Relaxed structures from a DFT study of Ni on W's site at the 1/2⟨111⟩ screw dislocation in W (Im-3m)

They can include metastable forms and reference structures, such as a clean host or a free molecule. Learned potentials proposed many of the starting structures, and made any amorphous part.

The defect in the dipole's cell (NiW692), relaxed in PBEsol with the first 510 atoms held:
693
Lattice="27.0911 -24.573 1.3645 27.0911 24.573 -1.3645 0 0 8.1959" pbc="T T T"
W 27.739 21.22 -1.048
W 14.846 12.286 -0.56
W 38.057 12.286 -0.622
W 18.725 10.058 -0.394
W 18.725 14.513 -0.394
W 34.188 14.516 -0.444
W 18.73 5.598 -0.292
W 22.596 7.825 -0.271
W 30.321 7.82 -0.297
W 26.46 10.053 -0.285
W 22.595 12.285 -0.315
W 30.324 12.285 -0.341
W 26.46 14.517 -0.285
W 22.596 16.746 -0.27
W 30.321 16.75 -0.297
W 26.457 5.587 -0.202
W 26.457 18.983 -0.201
W 30.312 21.222 -0.164
W 18.73 1.13 -0.056
W 9.648 3.382 -0.082
W 22.593 3.359 -0.137
W 26.447 1.117 -0.048
W 26.448 23.455 -0.047
W 9.663 7.834 0.073
W 18.719 -3.354 0.215
W 14.889 -1.138 0.218
W 13.558 5.616 0.33
W 13.552 10.061 0.293
W 4.501 -1.111 0.377
W 50.966 -1.122 0.412
W 36.767 14.515 0.355
W 14.84 -5.6 0.491
W 8.349 1.134 0.536
W 17.436 7.83 0.506
W 17.432 12.285 0.46
W 32.9 12.285 0.502
W 32.897 16.749 0.546
W 38.052 -10.062 0.614
W 4.494 3.365 0.618
W 21.306 10.056 0.584
W 29.036 10.053 0.603
W 25.172 12.285 0.616
W 21.306 14.514 0.584
W 29.035 14.518 0.603
W 13.577 1.143 0.677
W 17.444 3.369 0.681
W 21.307 5.595 0.679
W 29.031 5.586 0.688
W 25.172 7.822 0.658
W 25.172 16.748 0.659
W 21.307 18.976 0.68
W 29.031 18.985 0.689
W 10.966 -7.831 0.756
W 10.956 -3.378 0.835
W 25.167 3.355 0.781
W 25.166 21.217 0.783
W 21.302 1.125 0.865
W 8.365 5.604 0.854
W 7.092 -5.594 1.009
W 29.011 -3.359 1.044
W 17.446 -1.116 1.026
W 25.157 -1.118 0.955
W 25.147 -18.984 1.107
W 25.147 -5.588 1.108
W 21.292 -3.351 1.072
W 12.257 3.415 1.137
W 12.257 7.837 1.137
W 32.874 -18.973 1.198
W 21.283 -16.751 1.203
W 29.008 -16.746 1.177
W 25.144 -14.517 1.191
W 21.28 -12.286 1.248
W 29.009 -12.286 1.222
W 25.144 -10.054 1.192
W 21.283 -7.821 1.204
W 29.009 -7.825 1.177
W 49.684 -3.36 1.23
W 7.067 -1.116 1.246
W 32.879 -14.514 1.3
W 32.879 -10.059 1.301
W 17.422 -5.593 1.263
W 16.141 10.059 1.327
W 35.477 12.286 1.317
W 16.141 14.512 1.328
W 17.416 -10.056 1.35
W 13.556 -3.378 1.437
W 3.211 1.126 1.408
W 16.149 5.603 1.419
W 35.476 16.746 1.351
W 13.547 -12.287 1.528
W 36.758 -12.287 1.467
W 13.547 -7.831 1.515
W 20.017 7.828 1.501
W 23.884 10.054 1.53
W 31.611 10.053 1.461
W 20.015 12.285 1.454
W 27.748 12.285 1.518
W 23.884 14.516 1.531
W 31.611 14.518 1.461
W 20.017 16.743 1.502
W 10.935 1.141 1.594
W 7.069 3.37 1.591
W 23.882 5.591 1.617
W 27.747 7.82 1.56
W 27.747 16.75 1.561
W 23.882 18.98 1.618
W 31.605 18.983 1.552
W 40.643 -10.062 1.658
W 16.163 1.133 1.737
W 20.019 3.365 1.655
W 27.739 3.351 1.683
W 27.739 21.22 1.684
W 9.673 -5.6 1.781
W 23.876 1.121 1.778
W 27.728 -23.452 1.859
W 20.012 -1.111 1.896
W 27.729 -1.121 1.861
W 10.956 5.617 1.943
W 23.865 -21.221 1.955
W 27.721 -18.98 2.021
W 27.722 -5.591 2.021
W 23.865 -3.352 1.955
W 23.857 -16.751 2.078
W 31.587 -16.744 2.137
W 27.72 -14.516 2.108
W 23.856 -12.286 2.12
W 27.72 -10.055 2.108
W 23.857 -7.821 2.079
W 31.587 -7.828 2.138
W 19.999 -5.588 2.088
W 5.793 -3.355 2.058
W 16.145 -3.365 2.138
W 9.624 -1.138 2.056
W 38.057 12.286 2.11
W 19.993 -14.518 2.177
W 31.589 -12.286 2.185
W 19.993 -10.054 2.177
W 1.929 -1.114 2.218
W 14.85 7.834 2.201
W 14.846 12.286 2.172
W 35.463 -14.513 2.311
W 16.127 -12.286 2.321
W 35.463 -10.06 2.311
W 16.128 -7.826 2.288
W 5.783 1.13 2.329
W 52.247 1.117 2.321
W 18.725 10.058 2.338
W 18.725 14.513 2.338
W 34.188 14.516 2.288
W 14.865 3.382 2.354
W 18.73 5.598 2.44
W 30.321 7.82 2.435
W 26.46 10.053 2.447
W 22.595 12.285 2.417
W 30.324 12.285 2.391
W 26.46 14.517 2.447
W 30.321 16.75 2.435
W 39.348 -12.287 2.501
W 12.256 -10.059 2.502
W 12.257 -5.603 2.502
W 12.258 -1.144 2.499
W 26.457 5.587 2.53
W 22.596 7.825 2.461
W 22.596 16.746 2.462
W 26.457 18.983 2.531
W 9.648 3.382 2.65
W 22.593 3.359 2.595
W 30.312 21.222 2.568
W 18.73 1.13 2.676
W 26.447 1.117 2.684
W 26.448 23.455 2.685
W 22.584 -1.114 2.787
W 9.663 7.834 2.805
W 26.437 -21.217 2.856
W 8.368 -3.366 2.867
W 18.719 -3.354 2.947
W 26.438 -3.355 2.857
W 22.573 -18.986 2.95
W 30.297 -18.976 2.959
W 26.432 -16.749 2.979
W 22.568 -14.518 3.035
W 26.432 -12.285 3.023
W 22.568 -10.053 3.035
W 26.432 -7.823 2.98
W 22.573 -5.587 2.95
W 30.297 -5.596 2.959
W 14.889 -1.138 2.95
W 13.552 10.061 3.025
W 34.168 -16.743 3.132
W 30.298 -14.515 3.054
W 18.704 -12.286 3.137
W 30.298 -10.057 3.055
W 18.707 -7.823 3.093
W 4.501 -1.111 3.109
W 50.966 -1.122 3.144
W 13.558 5.616 3.062
W 36.767 14.515 3.087
W 34.172 -12.286 3.178
W 14.84 -5.6 3.223
W 17.436 7.83 3.238
W 17.432 12.285 3.192
W 32.9 12.285 3.234
W 38.052 -14.512 3.345
W 14.837 -10.058 3.283
W 38.052 -10.062 3.346
W 8.349 1.134 3.268
W 21.306 10.056 3.316
W 29.036 10.053 3.335
W 25.172 12.285 3.348
W 21.306 14.514 3.316
W 29.035 14.518 3.335
W 32.897 16.749 3.278
W 13.577 1.143 3.409
W 4.494 3.365 3.35
W 17.444 3.369 3.413
W 21.307 5.595 3.411
W 29.031 5.586 3.42
W 25.172 7.822 3.39
W 25.172 16.748 3.391
W 21.307 18.976 3.412
W 29.031 18.985 3.421
W 10.966 -7.831 3.488
W 25.167 3.355 3.513
W 25.166 21.217 3.515
W 10.956 -3.378 3.567
W 21.302 1.125 3.597
W 8.365 5.604 3.586
W 7.092 -5.594 3.741
W 25.157 -1.118 3.687
W 29.011 -21.213 3.774
W 25.147 -18.984 3.839
W 25.147 -5.588 3.84
W 21.292 -3.351 3.804
W 29.011 -3.359 3.776
W 17.446 -1.116 3.758
W 32.874 -18.973 3.93
W 21.283 -16.751 3.935
W 29.008 -16.746 3.909
W 25.144 -14.517 3.923
W 25.144 -10.054 3.924
W 21.283 -7.821 3.936
W 29.009 -7.825 3.909
W 12.257 3.415 3.869
W 12.257 7.837 3.869
W 32.879 -14.514 4.032
W 21.28 -12.286 3.98
W 29.009 -12.286 3.954
W 32.879 -10.059 4.033
W 17.422 -5.593 3.995
W 49.684 -3.36 3.962
W 7.067 -1.116 3.978
W 35.477 12.286 4.049
W 17.416 -10.056 4.082
W 3.211 1.126 4.14
W 16.141 10.059 4.059
W 16.141 14.512 4.06
W 35.476 16.746 4.083
W 36.758 -12.287 4.199
W 13.547 -7.831 4.247
W 13.556 -3.378 4.169
W 16.149 5.603 4.151
W 20.017 7.828 4.233
W 31.611 10.053 4.193
W 20.015 12.285 4.186
W 31.611 14.518 4.193
W 20.017 16.743 4.234
W 13.547 -12.287 4.26
W 10.935 1.141 4.326
W 7.069 3.37 4.323
W 23.882 5.591 4.349
W 27.747 7.82 4.292
W 23.884 10.054 4.262
W 27.748 12.285 4.25
W 23.884 14.516 4.263
W 27.747 16.75 4.293
W 31.605 18.983 4.283
W 40.643 -10.062 4.39
W 20.019 3.365 4.387
W 27.739 3.351 4.415
W 23.882 18.98 4.35
W 27.739 21.22 4.416
W 9.673 -5.6 4.513
W 16.163 1.133 4.469
W 23.876 1.121 4.51
W 27.728 -23.452 4.591
W 20.012 -1.111 4.628
W 27.729 -1.121 4.593
W 23.865 -21.221 4.687
W 23.865 -3.352 4.687
W 10.956 5.617 4.675
W 27.721 -18.98 4.753
W 23.857 -16.751 4.81
W 27.72 -14.516 4.84
W 27.72 -10.055 4.84
W 23.857 -7.821 4.811
W 19.999 -5.588 4.82
W 27.722 -5.591 4.753
W 5.793 -3.355 4.79
W 9.624 -1.138 4.788
W 38.057 12.286 4.842
W 31.587 -16.744 4.869
W 19.993 -14.518 4.909
W 23.856 -12.286 4.852
W 31.589 -12.286 4.917
W 19.993 -10.054 4.909
W 31.587 -7.828 4.87
W 16.145 -3.365 4.87
W 14.85 7.834 4.933
W 14.846 12.286 4.904
W 35.463 -14.513 5.043
W 35.463 -10.06 5.043
W 16.128 -7.827 5.02
W 1.929 -1.114 4.95
W 34.188 14.516 5.02
W 16.127 -12.286 5.053
W 5.783 1.13 5.061
W 52.247 1.117 5.053
W 14.865 3.382 5.086
W 18.725 10.058 5.07
W 22.595 12.285 5.149
W 30.324 12.285 5.123
W 18.725 14.513 5.07
W 39.348 -12.287 5.233
W 12.256 -10.059 5.234
W 12.257 -5.603 5.234
W 12.258 -1.144 5.231
W 18.73 5.598 5.172
W 22.596 7.825 5.193
W 30.321 7.82 5.167
W 26.46 10.053 5.179
W 26.46 14.517 5.179
W 22.596 16.746 5.194
W 30.321 16.75 5.167
W 22.593 3.359 5.327
W 26.457 5.587 5.262
W 26.457 18.983 5.263
W 30.312 21.222 5.3
W 18.73 1.13 5.408
W 26.447 1.117 5.416
W 9.648 3.382 5.382
W 26.448 23.455 5.417
W 22.584 -1.114 5.519
W 9.663 7.834 5.537
W 26.437 -21.217 5.588
W 8.368 -3.366 5.599
W 26.438 -3.355 5.589
W 22.573 -18.986 5.682
W 30.297 -18.976 5.691
W 26.432 -16.749 5.711
W 26.432 -7.823 5.712
W 22.573 -5.587 5.682
W 30.297 -5.596 5.691
W 18.719 -3.354 5.679
W 14.889 -1.138 5.682
W 22.568 -14.518 5.767
W 30.298 -14.515 5.786
W 26.432 -12.285 5.755
W 22.568 -10.053 5.767
W 30.298 -10.057 5.786
W 18.707 -7.823 5.825
W 4.501 -1.111 5.841
W 13.558 5.616 5.794
W 13.552 10.061 5.757
W 36.767 14.515 5.819
W 34.168 -16.743 5.864
W 18.704 -12.286 5.869
W 34.172 -12.286 5.91
W 50.966 -1.122 5.876
W 17.432 12.285 5.924
W 14.837 -10.058 6.015
W 14.84 -5.6 5.955
W 8.349 1.134 6
W 17.436 7.83 5.97
W 21.306 10.056 6.048
W 32.9 12.285 5.966
W 21.306 14.514 6.048
W 32.897 16.749 6.01
W 38.052 -14.512 6.077
W 38.052 -10.062 6.078
W 13.577 1.143 6.141
W 4.494 3.365 6.082
W 17.444 3.369 6.145
W 21.307 5.595 6.143
W 25.172 7.822 6.122
W 29.036 10.053 6.067
W 25.172 12.285 6.08
W 29.035 14.518 6.067
W 25.172 16.748 6.123
W 21.307 18.976 6.144
W 10.966 -7.831 6.22
W 25.167 3.355 6.245
W 29.031 5.586 6.152
W 29.031 18.985 6.153
W 25.166 21.217 6.247
W 10.956 -3.378 6.299
W 21.302 1.125 6.329
W 8.365 5.604 6.318
W 25.157 -1.118 6.419
W 29.011 -21.213 6.506
W 7.092 -5.594 6.473
W 21.292 -3.351 6.536
W 29.011 -3.359 6.508
W 17.446 -1.116 6.49
W 25.147 -18.984 6.571
W 29.008 -16.746 6.641
W 29.009 -7.825 6.641
W 25.147 -5.588 6.572
W 12.257 3.415 6.601
W 12.257 7.837 6.601
W 32.874 -18.973 6.662
W 21.283 -16.751 6.667
W 25.144 -14.517 6.655
W 21.28 -12.286 6.712
W 29.009 -12.286 6.686
W 25.144 -10.054 6.655
W 21.283 -7.821 6.668
W 17.422 -5.593 6.727
W 49.684 -3.36 6.693
W 7.067 -1.116 6.71
W 32.879 -14.514 6.764
W 17.416 -10.056 6.814
W 32.879 -10.059 6.765
W 16.141 10.059 6.791
W 35.477 12.286 6.781
W 16.141 14.512 6.792
W 35.476 16.746 6.815
W 36.758 -12.287 6.931
W 13.556 -3.378 6.901
W 3.211 1.126 6.872
W 16.149 5.603 6.883
W 31.611 10.053 6.925
W 20.015 12.285 6.918
W 31.611 14.518 6.926
W 13.547 -12.287 6.992
W 13.547 -7.831 6.979
W 20.017 7.828 6.965
W 27.747 7.82 7.024
W 23.884 10.054 6.994
W 27.748 12.285 6.982
W 23.884 14.516 6.995
W 20.017 16.743 6.966
W 27.747 16.75 7.025
W 31.605 18.983 7.016
W 40.643 -10.062 7.122
W 10.935 1.141 7.058
W 7.069 3.37 7.055
W 20.019 3.365 7.119
W 27.739 3.351 7.147
W 23.882 5.591 7.081
W 23.882 18.98 7.082
W 9.673 -5.6 7.245
W 16.163 1.133 7.201
W 23.876 1.121 7.242
W 27.728 -23.452 7.323
W 27.729 -1.121 7.325
W 23.865 -21.221 7.419
W 23.865 -3.352 7.419
W 20.012 -1.111 7.36
W 10.956 5.617 7.407
W 27.721 -18.98 7.485
W 23.857 -16.751 7.542
W 23.857 -7.821 7.543
W 27.722 -5.591 7.485
W 5.793 -3.355 7.522
W 9.624 -1.138 7.52
W 31.587 -16.744 7.601
W 19.993 -14.518 7.641
W 27.72 -14.516 7.572
W 23.856 -12.286 7.584
W 31.589 -12.286 7.649
W 19.993 -10.054 7.641
W 27.72 -10.055 7.572
W 31.587 -7.828 7.602
W 19.999 -5.588 7.552
W 16.145 -3.365 7.602
W 1.929 -1.114 7.682
W 14.85 7.834 7.665
W 35.463 -14.513 7.775
W 16.127 -12.286 7.785
W 35.463 -10.06 7.775
W 16.128 -7.827 7.752
W 5.783 1.13 7.793
W 52.247 1.117 7.785
W 14.865 3.382 7.819
W 39.348 -12.287 7.966
W 12.256 -10.059 7.966
W 12.257 -5.603 7.966
W 12.258 -1.144 7.963
W 26.437 -21.217 8.32
W 8.368 -3.366 8.331
W 26.438 -3.355 8.321
W 22.584 -1.114 8.251
W 22.573 -18.986 8.414
W 30.297 -18.976 8.423
W 26.432 -16.749 8.443
W 26.432 -7.823 8.444
W 22.573 -5.587 8.414
W 30.297 -5.596 8.423
W 22.568 -14.518 8.499
W 30.298 -14.515 8.518
W 26.432 -12.285 8.487
W 22.568 -10.053 8.499
W 30.298 -10.057 8.519
W 34.168 -16.743 8.596
W 18.704 -12.286 8.601
W 34.172 -12.286 8.642
W 18.707 -7.823 8.557
W 14.837 -10.058 8.748
W 38.052 -14.512 8.809
W 29.011 -21.213 9.238
W 34.189 10.054 -0.436
W 30.311 3.349 -0.154
W 44.507 5.584 -0.119
W 40.637 3.324 0.065
W 34.169 -3.363 0.245
W 40.634 7.817 0.16
W 47.109 -3.366 0.275
W 38.076 -1.063 0.295
W 43.25 -1.133 0.306
W 36.769 10.054 0.365
W 47.103 1.107 0.505
W 36.758 5.591 0.46
W 38.048 -5.601 0.581
W 32.897 7.821 0.558
W 32.882 3.349 0.721
W 43.236 3.347 0.72
W 47.087 5.586 0.713
W 41.938 -7.83 0.829
W 36.732 1.142 0.785
W 29.021 1.112 0.86
W 43.214 7.818 0.919
W 41.95 -3.371 0.96
W 32.88 -1.129 0.987
W 45.819 -5.601 1.062
W 39.348 10.053 1.144
W 32.879 -5.596 1.206
W 39.34 5.585 1.171
W 17.413 -14.521 1.35
W 36.759 -3.347 1.299
W 45.817 -1.133 1.272
W 36.757 -7.829 1.44
W 41.911 1.12 1.413
W 49.674 1.113 1.412
Ni 39.246 1.263 1.409
W 35.476 7.823 1.373
W 45.805 3.346 1.552
W 35.444 3.36 1.558
W 31.604 5.586 1.565
W 40.645 -5.603 1.686
W 31.591 1.109 1.763
W 44.524 -7.83 1.865
W 35.449 -1.123 1.942
W 40.618 -1.075 1.944
W 41.916 5.57 1.851
W 41.926 10.052 1.92
W 31.589 -3.364 1.993
W 44.531 -3.368 2.016
W 38.058 7.819 2.145
W 35.462 -5.594 2.228
W 48.394 -1.128 2.217
W 44.524 1.105 2.328
W 38.001 3.359 2.31
W 34.19 10.053 2.296
W 48.38 3.349 2.426
W 34.18 5.589 2.406
W 39.347 -7.832 2.5
W 39.355 -3.382 2.499
W 30.311 3.35 2.578
W 44.506 5.586 2.61
W 34.153 1.113 2.659
W 43.236 -5.601 2.767
W 30.304 -1.127 2.784
W 40.605 3.316 2.792
W 40.636 7.818 2.89
W 34.169 -3.363 2.974
W 47.109 -3.367 3.005
W 38.037 -1.108 3.011
W 43.237 -1.133 3.018
W 18.703 -16.755 3.087
W 34.171 -7.828 3.137
W 36.768 10.055 3.097
W 47.101 1.107 3.233
W 36.756 5.598 3.198
W 38.05 -5.6 3.308
W 32.897 7.822 3.29
W 47.087 5.587 3.444
W 36.7 1.131 3.508
W 32.88 3.35 3.456
W 43.231 3.353 3.453
W 41.938 -7.832 3.56
W 29.02 1.112 3.592
W 41.948 -3.37 3.681
W 32.877 -1.13 3.721
W 43.213 7.815 3.65
W 45.82 -5.601 3.793
W 32.878 -5.597 3.938
W 39.344 5.579 3.901
W 39.348 10.053 3.876
W 36.748 -3.369 4.034
W 45.823 -1.135 4.001
W 17.413 -14.52 4.081
W 49.674 1.113 4.144
W 39.299 1.151 4.082
W 35.478 7.822 4.105
W 36.757 -7.829 4.172
W 41.991 1.115 4.174
W 45.807 3.349 4.282
W 35.449 3.36 4.292
W 31.604 5.587 4.297
W 40.648 -5.61 4.419
W 31.592 1.109 4.497
W 44.525 -7.83 4.597
W 41.922 5.578 4.577
W 31.589 -3.364 4.725
W 44.533 -3.37 4.745
W 35.448 -1.134 4.68
W 40.671 -1.14 4.668
W 41.926 10.052 4.652
W 48.393 -1.128 4.948
W 38.059 7.822 4.878
W 35.463 -5.595 4.961
W 38.035 3.355 5.037
W 34.189 10.054 5.028
W 44.547 1.103 5.056
W 34.18 5.591 5.139
W 39.347 -7.833 5.232
W 39.352 -3.397 5.229
W 48.381 3.349 5.157
W 30.312 3.349 5.311
W 44.51 5.587 5.343
W 34.167 1.109 5.392
W 43.236 -5.604 5.498
W 30.304 -1.127 5.517
W 40.651 3.345 5.543
W 40.636 7.818 5.621
W 34.17 -3.365 5.711
W 47.11 -3.367 5.738
W 38.042 -1.132 5.734
W 18.703 -16.753 5.82
W 43.271 -1.151 5.754
W 36.769 10.053 5.829
W 34.171 -7.827 5.869
W 36.765 5.583 5.929
W 38.049 -5.606 6.042
W 47.104 1.108 5.967
W 32.898 7.821 6.022
W 36.735 1.125 6.247
W 32.884 3.349 6.187
W 43.242 3.353 6.185
W 47.088 5.587 6.176
W 41.939 -7.833 6.293
W 29.021 1.112 6.324
W 41.958 -3.386 6.418
W 43.214 7.817 6.383
W 45.819 -5.601 6.526
W 32.879 -1.131 6.453
W 39.348 5.581 6.636
W 39.348 10.053 6.609
W 32.879 -5.596 6.67
W 45.823 -1.134 6.738
W 17.413 -14.521 6.814
W 36.755 -3.361 6.773
W 35.477 7.822 6.836
W 36.756 -7.83 6.904
W 39.327 1.096 6.933
W 42.01 1.1 6.897
W 49.675 1.113 6.876
W 45.813 3.348 7.015
W 35.456 3.358 7.022
W 31.604 5.586 7.029
W 40.645 -5.607 7.152
W 31.594 1.108 7.228
W 44.525 -7.831 7.329
W 41.929 5.59 7.314
W 40.696 -1.189 7.38
W 35.466 -1.127 7.415
W 41.927 10.053 7.384
W 31.59 -3.365 7.458
W 44.534 -3.372 7.482
W 38.059 7.82 7.608
W 35.464 -5.592 7.694
W 48.394 -1.129 7.681
W 44.539 1.106 7.795
W 38.037 3.35 7.787
W 48.382 3.349 7.89
W 34.18 5.589 7.869
W 39.346 -7.833 7.965
W 39.343 -3.392 7.961
W 34.164 1.112 8.119
W 43.236 -5.601 8.233
W 30.303 -1.127 8.248
W 18.704 -16.753 8.552
W 34.171 -7.827 8.601
